Relaxed surfaces of Al4P4S20Sn3BiBr (P1)

Miller indices refer to the conventional cell with roughly a = 5.7 Å, b = 5.7 Å, c = 26.2 Å, alpha = 89.7°, beta = 94.3°, gamma = 88.0°. A slab's termination, or an adsorbate's site, needn't be the most stable one. Unless it was free, the lattice is the bulk crystal's, which may come from another functional.

A (001) slab (4 Al, 1 Bi, 1 Br, 4 P, 20 S and 3 Sn atoms), relaxed in r2SCAN+rVV10 with the first 22 atoms held:
33
Lattice="5.7081 0 0 -0.0599 5.7068 0 0 0 38.7447" pbc="T T F"
S 4.273 0.884 11.791
S 1.733 3.219 11.793
Al 0.148 2.05 12.896
P 3.002 2.049 12.917
S 1.719 0.9 14.053
S 4.284 3.2 14.053
S 4.703 0.453 16.235
S 1.299 3.647 16.236
Al 0.147 2.05 17.337
P 0.117 4.904 17.36
S 1.314 0.492 18.495
S 4.688 3.609 18.495
S 4.263 0.874 20.686
S 1.741 3.23 20.661
Al 0.15 2.061 21.754
P 3.006 2.068 21.801
S 4.299 3.214 22.924
S 1.711 0.951 22.961
Sn 4.988 0.721 25.834
Sn 2.138 3.443 25.903
S 5.221 3.326 26.338
S 2.392 0.808 26.444
S 4.74 0.473 7.305
S 1.264 3.627 7.304
P 0.119 4.904 8.436
Al 0.148 2.05 8.476
S 1.327 0.473 9.583
S 4.678 3.629 9.584
S 5.251 0.517 28.46
S 2.337 3.67 28.558
Sn 2.254 0.651 29.037
Bi 4.91 3.705 29.161
Br 4.23 4.677 31.598
